Relaxed crystal structures

YOF (P4/nmm), relaxed in r2SCAN:
{"group": "P4/nmm", "origin": 1, "cell": {"a": 3.833, "c": 5.451}, "sites": [["Y", "2c", 0, 0.5, 0.2113], ["O", "2a", 0, 0, 0], ["F", "2b", 0, 0, 0.5]]}

Na2YO2F (P-3m1), relaxed in r2SCAN:
{"group": "P-3m1", "cell": {"a": 3.383, "c": 8.083}, "sites": [["Y", "1a", 0, 0, 0], ["O", "2d", "1/3", "2/3", 0.1457], ["Na", "2d", "2/3", "1/3", 0.3408], ["F", "1b", 0, 0, 0.5]]}

YMgO2F (R3m), relaxed in r2SCAN:
{"group": "R3m", "cell": {"a": 3.507, "c": 18.243}, "sites": [["Mg", "3a", 0, 0, 0], ["O", "3a", 0, 0, 0.1077], ["O", "3a", 0, 0, 0.8928], ["Y", "3a", 0, 0, 0.4977], ["F", "3a", 0, 0, 0.3377]]}

YZnO2F (R3m), relaxed in r2SCAN:
{"group": "R3m", "cell": {"a": 3.632, "c": 17.263}, "sites": [["Zn", "3a", 0, 0, 0], ["O", "3a", 0, 0, 0.1104], ["O", "3a", 0, 0, 0.8918], ["Y", "3a", 0, 0, 0.4951], ["F", "3a", 0, 0, 0.3463]]}

CaYO2F (R3m), relaxed in r2SCAN:
{"group": "R3m", "cell": {"a": 3.662, "c": 19.689}, "sites": [["Ca", "3a", 0, 0, 0], ["O", "3a", 0, 0, 0.1155], ["O", "3a", 0, 0, 0.8872], ["Y", "3a", 0, 0, 0.4972], ["F", "3a", 0, 0, 0.3462]]}

YOF (P21/m), relaxed in r2SCAN:
{"group": "P2_1/m", "cell": {"a": 5.71, "b": 3.699, "c": 4.099, "beta": 102.76}, "sites": [["Y", "2e", 0.1978, 0.25, 0.309], ["O", "2e", 0.0397, 0.25, 0.7584], ["F", "2e", 0.5528, 0.25, 0.73]]}
